Relaxed crystal structures

GeOF2 (P21/c), relaxed in r2SCAN+rVV10:
{"group": "P2_1/c", "cell": {"a": 7.137, "b": 4.496, "c": 5.309, "beta": 97.65}, "sites": [["Ge", "4e", 0.1674, 0.9811, 0.1835], ["O", "4e", 0.0589, 0.8028, 0.8773], ["F", "4e", 0.2566, 0.2089, 0.4625], ["F", "4e", 0.3822, 0.8168, 0.1898]]}

Ge5O8F4 (P2/m), relaxed in r2SCAN+rVV10:
{"group": "P2/m", "cell": {"a": 13.24, "b": 2.888, "c": 4.408, "beta": 90.31}, "sites": [["Ge", "1a", 0, 0, 0], ["Ge", "2n", 0.165, 0.5, 0.5018], ["Ge", "2m", 0.3277, 0, 0.0084], ["O", "2n", 0.0657, 0.5, 0.8112], ["O", "2m", 0.099, 0, 0.3128], ["O", "2m", 0.2312, 0, 0.6925], ["O", "2n", 0.2623, 0.5, 0.19], ["F", "2n", 0.3864, 0.5, 0.7887], ["F", "2m", 0.4294, 0, 0.2496]]}

Ge5O6F8 (C2/m), relaxed in r2SCAN+rVV10:
{"group": "C2/m", "cell": {"a": 4.479, "b": 19.703, "c": 4.393, "beta": 91.96}, "sites": [["Ge", "2a", 0, 0, 0], ["Ge", "4g", 0, 0.1485, 0], ["Ge", "4h", 0, 0.4287, 0.5], ["O", "4i", 0.3143, 0, 0.7023], ["O", "8j", 0.1858, 0.0729, 0.2044], ["F", "8j", 0.184, 0.3614, 0.2861], ["F", "8j", 0.1884, 0.2051, 0.2266]]}

GeOF2 (Cmcm), relaxed in r2SCAN+rVV10:
{"group": "Cmcm", "cell": {"a": 3.806, "b": 12.208, "c": 3.629}, "sites": [["Ge", "4c", 0, 0.0939, 0.25], ["O", "4c", 0, 0.9379, 0.25], ["F", "4c", 0, 0.5914, 0.25], ["F", "4c", 0, 0.2332, 0.25]]}

GeO2 (I41/amd), relaxed in r2SCAN+rVV10:
{"group": "I4_1/amd", "origin": 1, "cell": {"a": 3.699, "c": 9.004}, "sites": [["Ge", "4a", 0, 0, 0], ["O", "8e", 0, 0, 0.2076]]}

Ge3O5F2 (Immm), relaxed in r2SCAN+rVV10:
{"group": "Immm", "cell": {"a": 6.13, "b": 2.9, "c": 22.841}, "sites": [["Ge", "2a", 0, 0, 0], ["Ge", "2c", 0.5, 0.5, 0], ["Ge", "4j", 0.5, 0, 0.3673], ["Ge", "4j", 0.5, 0, 0.1387], ["O", "4f", 0.1937, 0.5, 0], ["O", "4i", 0, 0, 0.0822], ["O", "4j", 0.5, 0, 0.0535], ["O", "8m", 0.2006, 0, 0.3645], ["F", "4i", 0, 0, 0.1869], ["F", "4j", 0.5, 0, 0.2144]]}
